Relaxed point defects in Sn2NaK3S6 (C2/m)

Each is one defect in a periodic cell, named by the atoms that it adds and removes. Nearby atoms may have rearranged, and its site needn't be the most stable one. Unless it was free, the lattice is the bulk crystal's, which may come from another functional.

One S vacancy (K12Na4S23Sn8, charge +2), relaxed in r2SCAN+rVV10:
47
Lattice="5.6543 -5.8503 -7.2403 5.6543 5.8503 -7.2403 7.8545 -5.8503 7.2815" pbc="T T T"
K 13.616 -1.79 -10.9
K 10.134 -0.013 -10.854
S 11.351 -2.109 -8.759
S 7.768 3.737 -8.651
S 14.644 -3.719 -8.634
S 8.064 -0.035 -8.567
S 7.731 -3.605 -8.438
Sn 9.351 -1.888 -7.397
Na 9.017 -5.847 -7.224
Sn 12.501 -3.938 -7.207
Sn 9.03 1.991 -7.227
S 6.546 -5.832 -5.864
S 13.366 -5.87 -5.798
S 10.224 -3.702 -5.847
S 13.63 -2.12 -5.768
S 9.947 -0.039 -5.808
S 6.872 2.075 -5.766
K 14.653 -7.671 -3.573
K 11.263 -5.853 -3.607
K 14.649 -4.055 -3.575
K 7.852 -4.007 -3.646
K 11.254 -1.878 -3.637
K 4.472 1.82 -3.597
K 4.391 -1.781 -3.495
K 7.969 0.114 -3.496
S 12.471 -0.127 -1.454
S 12.326 -7.97 -1.359
S 9.177 -5.829 -1.389
S 5.525 -3.755 -1.435
S 12.28 -3.759 -1.417
S 8.897 -2.12 -1.443
S 5.807 0.015 -1.385
Sn 13.279 -9.973 -0.123
Sn 10.12 -7.757 0.038
Na 6.79 -5.82 0.04
Na 13.459 -5.79 -0.011
Sn 10.114 -3.891 0.018
Sn 6.759 -1.976 0.006
Sn 13.483 -2.052 0.068
Na 10.1 -0.031 0.052
S 4.595 -2.114 1.441
S 11.422 -9.545 1.505
S 11.105 -5.858 1.451
S 7.976 -3.728 1.47
S 11.335 -2.128 1.471
K 8.989 -5.822 3.65
K 5.64 -4.019 3.618

One S vacancy (K12Na4S23Sn8, charge -2), loosely relaxed in r2SCAN+rVV10:
47
Lattice="5.6543 -5.8503 -7.2403 5.6543 5.8503 -7.2403 7.8545 -5.8503 7.2815" pbc="T T T"
K 10.192 -0.001 -11.03
K 13.544 -1.83 -10.88
S 7.969 -3.715 -8.761
S 14.571 -3.713 -8.655
S 11.227 -2.109 -8.709
S 8.123 -0.002 -8.716
Sn 5.659 -4.074 -7.177
Sn 12.408 -3.882 -7.238
Sn 9.008 -1.949 -7.241
Na 5.697 0 -7.179
Sn 9.008 1.945 -7.24
Sn 5.653 4.074 -7.178
S 10.104 -0.004 -5.887
S 13.348 -5.853 -5.823
S 10.226 -3.815 -5.816
S 13.538 -2.086 -5.778
S 7.026 -1.954 -5.694
S 7.028 1.949 -5.693
S 16.763 -3.725 -5.634
K 4.6 -1.811 -3.692
K 4.601 1.806 -3.695
K 7.888 -4.025 -3.64
K 11.23 -1.907 -3.618
K 8.09 -0.004 -3.569
K 14.536 -7.709 -3.515
K 11.341 -5.853 -3.52
K 14.538 -3.995 -3.514
S 12.363 -0.003 -1.59
S 5.573 -3.748 -1.47
S 2.314 -2.137 -1.518
S 9.191 -5.853 -1.39
S 8.915 -2.144 -1.415
S 5.864 -0.002 -1.441
S 12.304 -7.993 -1.285
S 12.303 -3.713 -1.285
Na 3.423 0 -0.157
Na 6.777 -5.854 -0.044
Sn 6.752 -1.973 0.002
Na 10.135 -0.003 0.032
Sn 10.12 -7.837 0.09
Sn 10.12 -3.869 0.09
S 4.572 -2.038 1.424
S 11.03 -5.854 1.475
S 7.882 -3.77 1.461
S 11.107 -2.129 1.607
K 5.575 -3.95 3.622
K 8.995 -5.85 3.727

One S vacancy (K12Na4S23Sn8, charge +1, atomic moments summing to 0.6 μB), loosely relaxed in r2SCAN+rVV10:
47
Lattice="5.6543 -5.8503 -7.2403 5.6543 5.8503 -7.2403 7.8545 -5.8503 7.2815" pbc="T T T"
K 13.664 -1.854 -10.891
K 10.116 -0.001 -10.885
S 11.403 -2.089 -8.769
S 7.775 3.72 -8.657
S 14.627 -3.75 -8.637
S 7.912 -3.637 -8.615
S 8.057 -0.036 -8.61
Sn 9.35 -1.927 -7.479
Na 9.006 -5.851 -7.224
Sn 12.505 -3.935 -7.203
Sn 9.01 1.962 -7.237
Sn 5.639 3.837 -7.189
S 6.611 -5.965 -5.774
S 13.359 -5.878 -5.797
S 10.238 -3.684 -5.841
S 13.598 -2.097 -5.769
S 9.932 -0.074 -5.839
S 6.868 2.021 -5.782
S 16.887 -3.715 -5.685
K 7.832 -4.016 -3.673
K 14.61 -7.675 -3.561
K 11.231 -5.822 -3.617
K 14.584 -4.044 -3.565
K 11.281 -1.815 -3.589
K 4.534 1.834 -3.625
K 4.376 -1.796 -3.525
K 7.955 0.083 -3.513
S 8.896 -2.124 -1.45
S 12.238 -7.925 -1.42
S 9.157 -5.821 -1.382
S 5.523 -3.753 -1.441
S 12.275 -3.732 -1.404
S 5.797 0.009 -1.386
S 12.56 -0.006 -1.343
Sn 10.118 -7.782 0.043
Na 6.78 -5.814 0.037
Na 13.437 -5.815 -0.047
Sn 10.114 -3.895 0.023
Sn 6.758 -1.973 0.001
Na 10.127 -0.021 0.05
Sn 13.387 -9.802 0.073
S 4.601 -2.144 1.434
S 11.091 -5.851 1.452
S 7.963 -3.731 1.468
S 11.313 -2.13 1.479
K 5.645 -4.049 3.639
K 9.007 -5.802 3.683

One S vacancy (K12Na4S23Sn8, charge -1, atomic moments summing to 0.7 μB), loosely relaxed in r2SCAN+rVV10:
47
Lattice="5.6543 -5.8503 -7.2403 5.6543 5.8503 -7.2403 7.8545 -5.8503 7.2815" pbc="T T T"
K 10.211 0 -10.996
K 13.552 -1.83 -10.853
S 7.91 -3.739 -8.727
S 11.214 -2.116 -8.698
S 8.116 -0.003 -8.697
S 14.578 -3.721 -8.648
Na 15.79 -5.851 -7.205
Sn 5.65 -4.026 -7.207
Sn 12.409 -3.891 -7.233
Sn 9.017 -1.957 -7.239
Na 5.697 0 -7.189
Sn 9.018 1.951 -7.239
Sn 5.646 4.017 -7.213
S 10.058 -0.003 -5.868
S 13.356 -5.853 -5.819
S 10.225 -3.797 -5.811
S 13.56 -2.099 -5.776
S 16.846 -3.727 -5.665
S 6.978 -2.031 -5.726
S 6.979 2.031 -5.727
K 4.575 -1.802 -3.664
K 4.575 1.8 -3.666
K 7.896 -4.024 -3.615
K 11.235 -1.887 -3.62
K 8.023 -0.002 -3.592
K 14.579 -7.693 -3.539
K 11.326 -5.854 -3.54
K 14.576 -4.012 -3.539
S 5.559 -3.74 -1.458
S 2.253 -2.116 -1.486
S 12.406 -0.005 -1.548
S 9.186 -5.853 -1.383
S 8.924 -2.133 -1.408
S 5.854 -0.002 -1.432
S 12.317 -8.002 -1.31
S 12.314 -3.707 -1.312
Na 3.433 -0.003 -0.125
Na 6.762 -5.854 -0.024
Sn 6.754 -1.964 0.008
Sn 10.119 -7.825 0.079
Sn 10.118 -3.88 0.079
S 4.57 -2.058 1.428
S 11.052 -5.852 1.462
S 7.906 -3.755 1.464
S 11.192 -2.124 1.571
K 5.582 -3.971 3.62
K 8.988 -5.851 3.688

One Sn vacancy (K12Na4S24Sn7, charge -4), relaxed in r2SCAN+rVV10:
47
Lattice="5.6543 -5.8503 -7.2403 5.6543 5.8503 -7.2403 7.8545 -5.8503 7.2815" pbc="T T T"
K 10.114 0.074 -11.001
K 13.633 -1.915 -10.833
S 8.08 -3.686 -8.84
S 11.284 -2.041 -8.668
S 8.121 0.033 -8.698
S 7.884 3.713 -8.703
S 14.565 -3.781 -8.624
Na 8.925 -5.801 -7.266
Sn 8.936 -2.017 -7.262
Na 15.902 -5.801 -7.175
Sn 12.409 -3.835 -7.222
Na 5.655 -0.174 -7.241
Sn 9.023 1.94 -7.236
Sn 5.66 4.004 -7.243
S 10.074 0.049 -5.857
S 13.356 -5.858 -5.798
S 10.257 -3.78 -5.814
S 13.542 -2.042 -5.778
S 6.876 2.015 -5.846
S 6.679 -6.064 -5.718
S 7.06 -1.962 -5.674
S 16.741 -3.681 -5.605
K 7.822 -4.085 -3.703
K 4.632 -1.823 -3.749
K 4.663 1.88 -3.655
K 11.163 -5.803 -3.609
K 11.193 -1.913 -3.611
K 8.005 0.049 -3.595
K 14.538 -7.676 -3.453
K 14.506 -3.973 -3.548
S 12.112 -7.814 -1.532
S 5.557 -3.714 -1.457
S 12.491 -0.215 -1.485
S 9.092 -5.801 -1.351
S 12.292 -3.835 -1.355
S 8.903 -2.122 -1.422
S 5.814 -0.009 -1.406
Na 6.758 -5.801 0.02
Sn 10.143 -3.913 0.031
Sn 6.757 -1.948 0.018
Sn 10.235 -7.86 0.055
S 11.049 -5.815 1.497
S 7.956 -3.711 1.495
S 4.612 -2.121 1.457
S 11.286 -2.14 1.495
K 5.691 -4.086 3.738
K 9.054 -5.776 3.796

One Sn vacancy (K12Na4S24Sn7, charge -3, atomic moments summing to 0.6 μB), relaxed in r2SCAN+rVV10:
47
Lattice="5.6543 -5.8503 -7.2403 5.6543 5.8503 -7.2403 7.8545 -5.8503 7.2815" pbc="T T T"
K 10.12 0.066 -10.988
K 13.608 -1.901 -10.842
S 8.04 -3.669 -8.777
S 11.26 -2.056 -8.668
S 8.119 0.038 -8.691
S 7.881 3.711 -8.696
S 14.558 -3.767 -8.637
Na 8.941 -5.808 -7.249
Na 15.884 -5.805 -7.191
Sn 12.414 -3.855 -7.223
Sn 8.98 -1.97 -7.241
Na 5.658 -0.158 -7.243
Sn 9.037 1.946 -7.242
S 6.656 -6.056 -5.752
S 13.361 -5.862 -5.807
S 10.267 -3.765 -5.81
S 13.564 -2.053 -5.775
S 10.067 0.038 -5.84
S 6.878 2.026 -5.845
S 16.786 -3.669 -5.662
S 7.052 -1.973 -5.696
K 7.832 -4.087 -3.702
K 4.623 -1.818 -3.733
K 4.631 1.864 -3.65
K 11.183 -5.808 -3.619
K 14.538 -3.986 -3.556
K 11.215 -1.903 -3.603
K 7.988 0.043 -3.586
K 14.544 -7.669 -3.468
S 12.114 -7.826 -1.505
S 5.56 -3.72 -1.458
S 12.51 -0.203 -1.455
S 9.104 -5.811 -1.362
S 12.293 -3.829 -1.362
S 8.906 -2.125 -1.426
S 5.808 -0.009 -1.397
Sn 10.185 -7.826 0.039
Na 6.757 -5.806 0.02
Sn 10.134 -3.901 0.038
Sn 6.757 -1.96 0.018
Sn 13.508 -1.897 0.036
S 11.048 -5.817 1.483
S 7.957 -3.718 1.495
S 4.608 -2.125 1.462
S 11.286 -2.138 1.494
K 5.682 -4.085 3.736
K 9.052 -5.782 3.786

One interstitial S atom (K12Na4S25Sn8, charge -2), loosely relaxed in r2SCAN+rVV10:
49
Lattice="5.6543 -5.8503 -7.2403 5.6543 5.8503 -7.2403 7.8545 -5.8503 7.2815" pbc="T T T"
K 13.463 -1.776 -10.876
K 10.066 -0.079 -10.927
S 14.658 -3.798 -8.802
S 7.954 3.625 -8.841
S 7.732 -3.726 -8.746
S 8.003 0.006 -8.718
S 11.137 -2.194 -8.636
Sn 12.64 -3.982 -7.418
Sn 8.827 -1.906 -7.308
Na 12.361 -0.123 -7.206
Sn 8.945 1.949 -7.221
S 13.465 -5.978 -5.878
S 13.837 -2.072 -5.871
S 6.661 -1.965 -5.877
S 9.947 -0.075 -5.851
S 16.955 -3.754 -5.783
S 6.627 -5.626 -5.716
S 9.434 -3.843 -5.717
S 6.984 1.953 -5.654
S 11.377 -3.434 -5.397
K 11.182 -5.928 -3.657
K 14.49 -7.729 -3.595
K 14.433 -4.048 -3.605
K 4.523 -1.872 -3.645
K 7.849 -0.125 -3.615
K 4.52 1.797 -3.641
K 7.617 -3.973 -3.396
K 11.072 -1.539 -3.297
S 12.049 -3.844 -1.564
S 12.489 0.245 -1.481
S 12.273 -7.879 -1.433
S 9.105 -5.872 -1.401
S 5.476 -3.821 -1.359
S 8.821 -2.124 -1.385
S 5.739 -0.017 -1.355
Na 3.207 -0.12 -0.124
Sn 10.23 -7.738 0.016
Na 13.438 -5.696 -0.016
Sn 10.096 -3.908 0.032
Sn 13.441 -1.964 0.041
Na 10.201 -0.055 0.037
Sn 13.457 -9.736 0.055
Sn 6.715 -2.029 0.061
S 4.526 -2.077 1.428
S 11.105 -5.819 1.458
S 7.867 -3.859 1.454
S 11.077 -2.191 1.607
K 5.572 -3.956 3.54
K 8.997 -5.912 3.664

One interstitial K atom (K13Na4S24Sn8, charge +1), relaxed in r2SCAN+rVV10:
49
Lattice="5.6543 -5.8503 -7.2403 5.6543 5.8503 -7.2403 7.8545 -5.8503 7.2815" pbc="T T T"
K 10.138 0.003 -10.863
K 13.276 -2.12 -10.687
S 7.794 -3.733 -8.684
S 11.134 -2.109 -8.7
S 7.999 0.004 -8.699
S 7.792 3.736 -8.685
S 14.621 -3.789 -8.624
Sn 8.986 -1.916 -7.281
Sn 8.987 1.922 -7.28
Sn 5.66 -3.902 -7.21
Sn 12.419 -3.879 -7.248
Sn 5.66 3.909 -7.209
Na 15.806 -5.847 -7.142
S 9.968 0.003 -5.886
S 6.634 -5.847 -5.784
S 13.313 -5.848 -5.814
S 10.287 -3.597 -5.836
S 6.849 -2.076 -5.824
S 13.616 -2.085 -5.83
S 6.85 2.085 -5.822
K 9.272 -5.847 -4.472
K 14.702 -7.722 -3.653
K 14.701 -3.972 -3.655
K 4.461 -1.768 -3.628
K 11.288 -1.763 -3.596
K 7.928 0.005 -3.638
K 4.462 1.773 -3.63
K 7.622 -3.72 -3.448
K 11.853 -5.847 -3.212
S 9.227 -5.848 -1.46
S 5.48 -3.74 -1.459
S 12.314 -8.047 -1.375
S 12.314 -3.648 -1.373
S 8.966 -2.054 -1.384
S 5.828 0.003 -1.427
S 12.573 0.003 -1.318
Na 3.373 0.001 -0.243
Sn 10.143 -7.822 0.028
Na 6.747 -5.85 -0.047
Sn 10.142 -3.872 0.029
Sn 6.763 -1.966 -0.007
Na 13.488 -5.846 0.057
S 11.065 -5.847 1.41
S 7.96 -3.759 1.412
S 4.633 -2.247 1.406
S 11.358 -9.583 1.509
S 11.357 -2.111 1.508
K 8.949 -5.847 3.63
K 5.633 -4.081 3.645

One interstitial Na atom (K12Na5S24Sn8, charge +1), relaxed in r2SCAN+rVV10:
49
Lattice="5.6543 -5.8503 -7.2403 5.6543 5.8503 -7.2403 7.8545 -5.8503 7.2815" pbc="T T T"
K 9.764 -0.002 -11.136
K 13.776 -2.062 -11.03
S 14.596 -3.773 -8.673
S 11.193 -2.139 -8.723
S 8.081 0 -8.666
S 7.821 -3.759 -8.643
S 7.822 3.761 -8.646
Sn 9.026 -1.949 -7.263
Sn 9.023 1.951 -7.263
Na 9.027 -5.849 -7.178
Sn 5.654 -3.868 -7.209
Sn 12.444 -3.914 -7.248
Sn 5.657 3.868 -7.211
Na 12.424 -0.004 -6.964
S 13.391 -5.85 -5.819
S 10.305 -3.698 -5.826
S 13.646 -2.134 -5.806
S 6.834 -2.044 -5.844
S 9.956 0.002 -5.834
S 6.833 2.046 -5.842
S 6.593 -5.85 -5.656
K 8.121 -3.79 -3.791
K 14.603 -7.702 -3.563
K 11.274 -5.85 -3.626
K 14.602 -3.999 -3.562
K 4.5 -1.785 -3.648
K 11.32 -1.765 -3.601
K 7.866 0 -3.614
K 4.499 1.785 -3.648
Na 6.617 -5.85 -2.505
S 12.281 -7.973 -1.452
S 9.103 -5.852 -1.472
S 5.538 -3.712 -1.48
S 12.279 -3.726 -1.451
S 8.942 -2.077 -1.436
S 5.792 -0.001 -1.391
S 12.616 0 -1.308
Sn 10.126 -7.809 -0.031
Na 13.473 -5.85 -0.036
Sn 10.122 -3.893 -0.032
Sn 6.791 -1.937 -0.007
Na 10.15 -0.001 0.015
S 11.32 -9.531 1.443
S 11.044 -5.849 1.352
S 7.989 -3.718 1.435
S 4.65 -2.151 1.412
S 11.321 -2.169 1.438
K 5.666 -4.082 3.638
K 9.031 -5.849 3.656

One interstitial Sn atom (K12Na4S24Sn9, charge +4), loosely relaxed in r2SCAN+rVV10:
49
Lattice="5.6543 -5.8503 -7.2403 5.6543 5.8503 -7.2403 7.8545 -5.8503 7.2815" pbc="T T T"
K 10.337 -0.002 -10.685
K 13.107 -2.343 -10.613
S 7.795 -3.708 -8.676
S 8.001 -0.003 -8.736
S 7.791 3.702 -8.676
S 14.675 -3.852 -8.591
S 11.074 -2.247 -8.498
Sn 8.895 -1.865 -7.283
Sn 8.89 1.858 -7.284
Sn 12.508 -3.967 -7.22
Sn 5.714 -3.832 -7.238
Sn 5.71 3.828 -7.238
Na 15.898 -5.849 -7.083
S 13.622 -2.102 -5.874
S 6.82 -2.02 -5.851
S 9.989 -0.001 -5.874
S 13.412 -5.85 -5.794
S 6.82 2.02 -5.848
S 6.85 -5.851 -5.658
S 10.187 -3.855 -5.646
Sn 9.135 -5.847 -4.761
K 14.704 -7.729 -3.647
K 14.702 -3.975 -3.648
K 11.274 -1.795 -3.599
K 4.422 -1.697 -3.632
K 7.975 -0.001 -3.634
K 4.425 1.7 -3.632
K 7.444 -3.51 -3.372
K 11.923 -5.854 -3.226
S 9.058 -5.848 -2.384
S 12.272 -8.082 -1.359
S 12.27 -3.622 -1.361
S 9.017 -1.999 -1.35
S 5.895 0.001 -1.409
S 5.413 -3.601 -1.255
S 12.674 -0.002 -1.176
Na 3.392 -0.006 -0.471
Na 6.79 -5.849 -0.131
Na 13.415 -5.849 0.001
Sn 6.851 -1.882 0.023
Sn 10.22 -8.098 0.14
Sn 10.217 -3.604 0.137
S 10.868 -5.85 1.176
S 7.966 -3.748 1.367
S 11.481 -9.652 1.627
S 4.534 -1.99 1.598
S 11.478 -2.048 1.624
K 8.893 -5.85 3.608
K 5.623 -4.058 3.639

One interstitial Sn atom (K12Na4S24Sn9, charge +2), relaxed in r2SCAN+rVV10:
49
Lattice="5.6543 -5.8503 -7.2403 5.6543 5.8503 -7.2403 7.8545 -5.8503 7.2815" pbc="T T T"
K 10.223 0 -10.833
K 13.256 -2.117 -10.542
S 7.766 -3.685 -8.729
S 8.021 0.001 -8.693
S 7.766 3.686 -8.727
S 14.679 -3.799 -8.592
S 11.107 -2.151 -8.581
Sn 12.517 -3.922 -7.258
Sn 8.928 -1.905 -7.28
Sn 8.927 1.905 -7.279
Na 5.64 -0.001 -7.189
Na 12.402 0.001 -7.215
Na 15.855 -5.854 -7.128
S 6.718 -5.852 -5.855
S 9.967 -0.001 -5.852
S 13.35 -5.851 -5.808
S 10.232 -3.803 -5.838
S 6.877 -2.12 -5.795
S 13.586 -2.13 -5.783
S 6.875 2.118 -5.795
Sn 9.106 -5.852 -4.917
K 14.695 -7.667 -3.657
K 14.696 -4.032 -3.657
K 4.502 -1.799 -3.623
K 11.261 -1.843 -3.601
K 7.965 -0.002 -3.628
K 4.502 1.798 -3.623
K 11.691 -5.85 -3.267
K 7.597 -3.743 -3.303
S 12.309 -7.987 -1.367
S 9.215 -5.85 -1.357
S 12.31 -3.715 -1.366
S 9.021 -2.056 -1.356
S 5.908 0.001 -1.446
S 5.454 -3.694 -1.34
S 12.581 0 -1.316
Na 3.386 0.003 -0.613
Sn 13.493 -9.695 0.009
Sn 13.492 -2.006 0.01
Sn 6.862 -1.927 -0.018
Sn 10.148 -7.795 0.072
Sn 10.149 -3.906 0.071
S 4.574 -2.052 1.406
S 11.402 -9.595 1.518
S 11.083 -5.85 1.489
S 7.932 -3.719 1.455
S 11.402 -2.107 1.519
K 8.898 -5.849 3.607
K 5.608 -4.012 3.639

One interstitial Sn atom (K12Na4S24Sn9, charge +3, atomic moments summing to 0.7 μB), loosely relaxed in r2SCAN+rVV10:
49
Lattice="5.6543 -5.8503 -7.2403 5.6543 5.8503 -7.2403 7.8545 -5.8503 7.2815" pbc="T T T"
K 10.22 -0.001 -10.816
K 13.224 -2.131 -10.536
S 7.755 -3.674 -8.691
S 8.001 0 -8.705
S 7.756 3.673 -8.691
S 14.695 -3.82 -8.611
S 11.089 -2.2 -8.526
Sn 12.557 -3.945 -7.258
Sn 8.896 -1.876 -7.276
Sn 8.896 1.876 -7.275
Na 12.396 0.001 -7.235
Na 15.886 -5.856 -7.115
S 6.782 -5.851 -5.765
S 13.389 -5.851 -5.804
S 10.211 -3.822 -5.758
S 6.859 -2.092 -5.788
S 13.602 -2.124 -5.824
S 9.962 -0.001 -5.848
S 6.859 2.091 -5.789
Sn 9.119 -5.851 -4.981
K 14.706 -7.694 -3.665
K 14.705 -4.007 -3.665
K 4.48 -1.775 -3.624
K 11.287 -1.811 -3.597
K 7.96 0 -3.619
K 4.481 1.774 -3.624
K 11.736 -5.85 -3.286
K 7.567 -3.725 -3.298
S 9.191 -5.85 -1.49
S 12.306 -7.993 -1.392
S 12.306 -3.709 -1.391
S 9.038 -2.035 -1.374
S 5.905 0.001 -1.418
S 5.435 -3.648 -1.286
S 12.648 0 -1.235
Na 3.366 0.001 -0.65
Sn 13.485 -9.647 0.028
Sn 10.152 -7.813 0.023
Sn 10.151 -3.889 0.022
Sn 13.485 -2.054 0.028
Sn 6.902 -1.905 -0.018
Na 13.465 -5.851 0.065
S 11.03 -5.851 1.418
S 7.948 -3.725 1.416
S 11.408 -9.578 1.523
S 11.409 -2.125 1.523
S 4.555 -2.03 1.483
K 8.894 -5.85 3.604
K 5.634 -4.042 3.643

One interstitial Sn atom (K12Na4S24Sn9, charge +1, atomic moments summing to 0.7 μB), relaxed in r2SCAN+rVV10:
49
Lattice="5.6543 -5.8503 -7.2403 5.6543 5.8503 -7.2403 7.8545 -5.8503 7.2815" pbc="T T T"
K 10.196 -0.002 -10.837
K 13.228 -2.166 -10.519
S 7.768 -3.701 -8.725
S 7.996 0.002 -8.685
S 7.774 3.707 -8.718
S 14.721 -3.797 -8.596
S 11.079 -2.108 -8.59
Sn 8.931 -1.908 -7.278
Sn 8.934 1.908 -7.278
Sn 12.524 -3.952 -7.248
Na 5.639 0 -7.189
Na 12.398 0.001 -7.219
Na 15.863 -5.854 -7.127
S 6.693 -5.848 -5.853
S 13.44 -5.848 -5.754
S 10.198 -3.845 -5.84
S 6.87 -2.102 -5.797
S 13.614 -2.089 -5.772
S 9.967 0.003 -5.84
S 6.871 2.107 -5.801
Sn 9.028 -5.861 -4.884
K 14.701 -7.69 -3.647
K 14.702 -4.003 -3.643
K 11.273 -1.869 -3.631
K 4.499 -1.818 -3.624
K 7.995 -0.001 -3.615
K 4.498 1.82 -3.621
K 11.675 -5.849 -3.305
K 7.58 -3.699 -3.285
S 5.889 0.002 -1.529
S 12.311 -7.969 -1.371
S 9.223 -5.852 -1.363
S 5.422 -3.741 -1.358
S 12.313 -3.731 -1.371
S 9.066 -2.057 -1.36
S 12.56 -0.003 -1.345
Na 3.413 0.008 -0.595
Sn 13.482 -9.695 -0.001
Sn 13.485 -2.004 -0.002
Sn 6.87 -1.901 -0.009
Sn 10.144 -7.793 0.079
Sn 10.143 -3.91 0.076
S 4.548 -2.018 1.412
S 11.393 -9.597 1.515
S 11.105 -5.85 1.491
S 7.963 -3.761 1.467
S 11.398 -2.106 1.514
K 8.929 -5.851 3.623
K 5.627 -3.991 3.616

S in place of one K atom (K11Na4S25Sn8, charge +1), relaxed in r2SCAN+rVV10:
48
Lattice="5.6543 -5.8503 -7.2403 5.6543 5.8503 -7.2403 7.8545 -5.8503 7.2815" pbc="T T T"
K 13.42 -1.92 -10.831
K 10.253 -0.004 -10.768
S 14.509 -3.912 -8.748
S 8.103 -0.035 -8.657
S 7.775 -3.764 -8.588
S 11.152 -2.216 -8.648
Na 5.723 -0.004 -7.268
Sn 5.84 3.889 -7.295
Na 9.045 -5.858 -7.204
Sn 12.31 -3.953 -7.192
Sn 5.706 -3.914 -7.167
Sn 9.027 -1.985 -7.205
Na 12.376 -0.059 -7.215
Sn 9.085 1.912 -7.246
S 6.941 2.098 -5.894
S 6.65 -5.879 -5.789
S 13.381 -5.872 -5.785
S 13.693 -2.15 -5.806
S 9.978 -0.03 -5.793
S 10.237 -3.753 -5.707
S 6.852 -2.117 -5.749
S 3.814 2.097 -4.44
K 7.697 0.052 -3.698
K 11.266 -5.892 -3.593
K 7.913 -4.067 -3.589
K 14.626 -4.066 -3.551
K 11.304 -1.788 -3.595
K 4.527 -1.704 -3.615
K 14.693 -7.737 -3.547
S 2.234 -2.11 -1.5
S 8.907 -2.071 -1.454
S 5.575 -3.735 -1.427
S 12.254 -3.732 -1.378
S 5.765 -0.022 -1.351
S 12.254 -7.967 -1.319
S 9.217 -5.99 -1.315
S 12.538 -0.044 -1.273
Sn 9.998 -3.897 -0.171
Sn 10.037 -8.161 -0.124
Sn 6.696 -1.93 0.042
Na 10.079 -0.002 0.026
S 8.01 -3.731 1.419
S 11.334 -9.587 1.522
S 4.588 -2.151 1.491
S 11.319 -5.378 1.597
S 11.5 -2.142 1.581
K 9.074 -5.775 3.691
K 5.653 -4.074 3.653

S in place of one K atom (K11Na4S25Sn8, charge +3), loosely relaxed in r2SCAN+rVV10:
48
Lattice="5.6543 -5.8503 -7.2403 5.6543 5.8503 -7.2403 7.8545 -5.8503 7.2815" pbc="T T T"
K 13.492 -1.825 -10.8
K 10.21 -0.004 -10.753
S 14.497 -3.881 -8.768
S 11.151 -2.209 -8.677
S 7.795 -3.78 -8.65
S 8.076 0.012 -8.565
S 7.861 3.598 -8.574
Sn 9.382 1.822 -7.385
Na 15.733 -5.799 -7.254
Na 5.668 -0.065 -7.259
Sn 5.706 -3.864 -7.214
Sn 12.319 -3.949 -7.227
Sn 9.039 -2.041 -7.229
Na 12.43 -0.111 -7.208
S 6.568 -5.907 -5.823
S 13.39 -5.865 -5.793
S 13.703 -2.17 -5.8
S 6.869 -2.135 -5.764
S 9.978 -0.03 -5.807
S 10.253 -3.767 -5.733
S 6.297 2.158 -5.52
S 4.399 2.105 -4.711
K 7.775 -0.016 -3.662
K 11.264 -5.897 -3.614
K 7.975 -4.089 -3.638
K 14.637 -4.08 -3.558
K 11.324 -1.823 -3.617
K 4.507 -1.746 -3.588
K 14.574 -7.703 -3.478
S 5.725 -3.757 -1.509
S 8.94 -2.049 -1.451
S 5.765 -0.031 -1.372
S 12.501 0.025 -1.358
S 12.243 -7.96 -1.341
S 9.271 -5.966 -1.278
S 12.253 -3.683 -1.251
Sn 10.04 -8.172 -0.118
Sn 9.947 -3.864 -0.145
Sn 13.578 -1.812 -0.113
Sn 6.752 -1.883 0.029
Na 3.383 -0.011 0.022
S 7.99 -3.733 1.421
S 4.544 -2.21 1.431
S 11.359 -9.584 1.502
S 11.284 -5.342 1.708
S 11.311 -2.11 1.713
K 5.632 -4.056 3.624
K 9.047 -5.87 3.723

S in place of one K atom (K11Na4S25Sn8, charge -1), relaxed in r2SCAN+rVV10:
48
Lattice="5.6543 -5.8503 -7.2403 5.6543 5.8503 -7.2403 7.8545 -5.8503 7.2815" pbc="T T T"
K 13.328 -1.745 -10.831
S 9.347 -0.018 -10.307
S 7.831 -3.735 -8.671
S 14.554 -3.71 -8.718
S 7.831 3.723 -8.676
S 8.248 -0.008 -8.606
S 11.246 -2.148 -8.543
Na 8.973 -5.856 -7.216
Sn 12.422 -3.91 -7.208
Na 12.42 -0.003 -7.156
Sn 9.098 -2.047 -7.114
Sn 9.098 2.036 -7.119
S 6.481 -5.857 -5.847
S 13.379 -5.857 -5.831
S 6.856 -2.092 -5.82
S 6.855 2.082 -5.823
S 10.208 -3.815 -5.699
S 13.654 -2.139 -5.748
S 10.006 -0.005 -5.724
K 14.757 -7.632 -3.631
K 11.287 -5.857 -3.58
K 7.673 -4.118 -3.593
K 14.766 -4.088 -3.634
K 4.492 -1.989 -3.61
K 11.283 -1.855 -3.598
K 7.843 -0.002 -3.599
K 4.488 1.997 -3.61
S 12.351 -7.932 -1.471
S 12.351 -3.78 -1.472
S 8.897 -2.149 -1.482
S 12.554 -0.004 -1.458
S 9.167 -5.856 -1.389
S 5.756 -0.003 -1.386
S 5.587 -3.714 -1.311
Sn 13.494 -9.754 -0.009
Sn 10.148 -7.808 -0.009
Na 13.47 -5.857 0.034
Sn 10.146 -3.9 -0.013
Sn 6.765 -1.952 0.027
Sn 13.494 -1.958 -0.012
Na 10.136 -0.004 -0.034
S 11.324 -9.567 1.348
S 11.321 -2.14 1.342
S 11.11 -5.852 1.426
S 7.998 -3.72 1.488
S 4.554 -2.048 1.536
K 9.038 -5.856 3.642
K 5.627 -4.005 3.642
